Relaxed surfaces of SrMgB2O5 (C2/c)

Miller indices refer to the conventional cell with roughly a = 7.2 Å, b = 9.8 Å, c = 10.9 Å, beta = 99.0°. A slab's termination, or an adsorbate's site, needn't be the most stable one. Unless it was free, the lattice is the bulk crystal's, which may come from another functional.

A (110) slab (16 B, 8 Mg, 40 O and 8 Sr atoms), relaxed in r2SCAN:
72
Lattice="6.0247 0 0 -0.8638 11.0376 0 0 0 26.6263" pbc="T T F"
O 0.891 3.965 7.594
O -0.373 7.573 7.993
B 0.725 2.739 8.152
Mg 0.522 5.808 8.161
O 1.954 2.07 8.502
Sr 3.66 3.789 8.53
O 5.583 2.194 8.587
O 2.25 6.438 8.829
O 0.318 10.864 8.777
B 2.149 0.734 8.958
B 4.997 8.057 9.06
Mg 5.315 0.165 9.235
O 4.159 9.114 9.22
Sr 1.716 8.9 9.35
O 3.336 0.422 9.575
O 5.398 5.198 9.69
B 2.41 6.167 10.148
O 2.398 4.761 10.437
O 5.435 7.479 10.35
B 5.537 6.122 10.689
O 3.762 3.012 11.128
Sr 0.179 3.225 11.087
O 2.507 7.084 11.128
O 5.553 0.629 11.236
B 3.09 4.114 11.512
B 0.801 0.403 11.689
O 0.35 10.087 11.682
Mg 3.606 1.021 11.786
O -0.202 5.77 11.977
O 1.633 1.385 12.087
Sr 4.394 8.666 12.217
B 1.285 9.503 12.589
O 2.913 4.628 12.747
O 2.47 10.139 12.754
Mg 1.712 6.457 12.922
O 0.879 8.341 13.141
O 5.656 3.276 13.485
Mg 4.823 5.159 13.704
O 4.065 1.477 13.872
O 3.622 6.988 13.879
B 5.25 2.114 14.037
Sr 2.141 2.95 14.41
O 4.902 10.232 14.539
O 0.712 5.847 14.649
Mg 2.929 10.596 14.84
B 0.573 0.177 14.937
O 0.161 1.53 14.944
B 3.445 7.503 15.114
O 0.982 10.988 15.391
O 4.028 4.532 15.498
Sr 0.331 8.392 15.539
O 2.773 8.605 15.498
B 0.998 5.495 15.937
O 4.137 6.856 16.189
O 1.1 4.137 16.276
B 4.125 5.449 16.478
O 1.137 6.418 16.936
O 4.063 0.157 17.051
Sr 4.819 2.717 17.276
Mg 2.084 0.414 17.392
O 2.376 2.503 17.406
B 1.538 3.559 17.567
B 4.386 10.882 17.668
O 0.192 0.752 17.85
O 4.285 5.178 17.798
O 0.952 9.423 18.039
Sr 2.875 7.828 18.097
O 4.581 9.547 18.124
Mg -0.012 5.808 18.466
B -0.215 8.877 18.474
O 0.883 4.043 18.633
O -0.38 7.652 19.033

A (221) slab (32 B, 16 Mg, 80 O and 16 Sr atoms), relaxed in r2SCAN:
144
Lattice="6.0247 0 0 -0.3535 23.3943 0 0 0 26.5412" pbc="T T F"
O 2.522 19.197 8.044
O 5.476 17.484 8.309
O 3.069 5.69 8.353
O 0.458 10.964 8.524
O 5.629 3.894 8.695
O 2.276 16.948 8.734
B 3.446 20.048 8.664
B 5.412 2.575 8.845
O 4.651 12.4 8.816
O 3.173 21.335 8.839
O 5.426 22.989 8.754
O 0.598 1.807 8.92
Sr 4.491 9.715 8.948
B -0.041 12.242 8.982
Sr 5.364 15.229 9.043
B 2.072 18.27 9.011
Sr 0.667 20.976 9.027
B 0.741 0.429 9.135
O 4.229 1.962 9.154
Sr 2.254 3.611 9.178
Mg 2.088 7.029 9.204
O 1.132 8.811 9.184
B 1.399 10.149 9.188
O 2.983 14.781 9.227
Mg 4.734 5.526 9.349
O 4.552 19.466 9.32
Mg 3.54 23.287 9.318
B 4.989 18.051 9.379
Mg 2.82 12.835 9.532
O 0.817 13.126 9.525
B 2.413 15.923 9.667
O 1.536 23.359 9.734
O 2.466 10.745 9.779
O 3.938 7.61 10.089
O 1.63 18.822 10.169
O 0.721 6.19 10.422
O 4.905 17.466 10.642
O 3.992 4.706 11.023
O 1.982 16.118 10.961
O 4.968 10.345 11.31
O 1.053 4.07 11.435
B 3.58 7.646 11.4
O 5.501 21.579 11.445
O 3.818 23.235 11.356
O 4.797 14.551 11.457
B 0.991 5.466 11.575
O 3.218 12.701 11.561
Sr 4.782 2.4 11.734
B 4.447 13.281 11.7
Mg 0.832 17.773 11.695
Sr 3.587 19.989 11.681
O 2.357 2.155 11.776
B 5.081 22.902 11.756
Mg 2.207 0.077 11.942
Sr 0.349 8.268 11.854
Mg 2.94 10.604 11.896
O 2.758 8.544 11.967
B 5.806 11.137 12.032
Mg 3.951 16.387 12.132
B 4.221 5.293 12.205
Sr 1.278 14.157 12.176
B 0.439 20.797 12.173
O 4.21 6.726 12.277
O 5.452 12.468 12.319
O 0.241 0.366 12.375
B 1.714 3.176 12.354
O 0.036 19.535 12.428
O 1.634 21.365 12.436
O 0.958 10.685 12.552
O 1.151 6.064 12.782
O 2.762 17.977 12.858
O -0.198 16.737 13.176
O 4.495 4.64 13.365
O 1.535 3.4 13.683
O 3.146 15.313 13.759
O 3.339 10.692 13.989
O 2.663 0.012 14.105
O 4.261 1.842 14.114
O 4.87 8.909 14.222
B 2.583 18.201 14.187
O 4.056 21.011 14.167
O 0.087 14.651 14.264
B 0.076 16.084 14.336
B 3.859 0.58 14.368
Mg 0.346 4.99 14.409
Sr 3.019 7.22 14.365
B 4.515 10.24 14.509
Mg 1.357 10.773 14.646
O 1.539 12.833 14.574
Mg 2.09 21.3 14.599
Sr 3.948 13.11 14.687
Mg 3.465 3.604 14.847
B 5.875 8.096 14.841
Sr 5.54 18.978 14.808
O 1.94 19.222 14.765
B 4.887 21.87 14.786
Sr 0.71 1.388 14.86
O 1.079 8.676 14.981
B 3.306 15.911 14.966
O 5.525 6.826 15.084
B 0.717 13.731 15.141
O 3.244 17.307 15.106
O 4.467 23.193 15.096
O 5.353 11.032 15.231
O 0.126 21.536 15.186
O 0.305 16.671 15.519
O 2.315 5.259 15.58
O 5.417 3.911 15.899
O 3.576 15.187 16.119
O 2.667 2.555 16.372
O 0.359 13.767 16.452
O 1.831 10.632 16.762
O 2.408 21.412 16.808
B 1.884 5.455 16.874
O 3.48 8.251 17.016
Mg 1.477 8.542 17.009
O 5.77 1.911 17.221
B 5.333 3.326 17.162
Mg 5.588 15.851 17.192
Mg 0.404 21.484 17.223
O 1.314 6.596 17.314
Mg 2.209 14.348 17.337
B 2.898 11.228 17.354
O 3.165 12.566 17.357
Sr 2.043 17.766 17.363
O 0.068 19.415 17.387
B 3.556 20.948 17.406
Sr 3.63 0.401 17.514
B 2.225 3.107 17.531
Sr 4.958 6.148 17.498
B 4.338 9.135 17.559
Sr 5.83 11.662 17.593
O 3.699 19.571 17.621
O 1.124 0.042 17.703
O 5.671 8.977 17.726
B 4.909 18.802 17.696
O 2.021 4.429 17.807
O 4.692 17.483 17.846
O 4.542 21.783 17.787
B 0.851 1.329 17.878
O 3.839 10.413 18.017
O 4.845 3.893 18.232
O 1.228 15.687 18.188
O 1.775 2.18 18.497
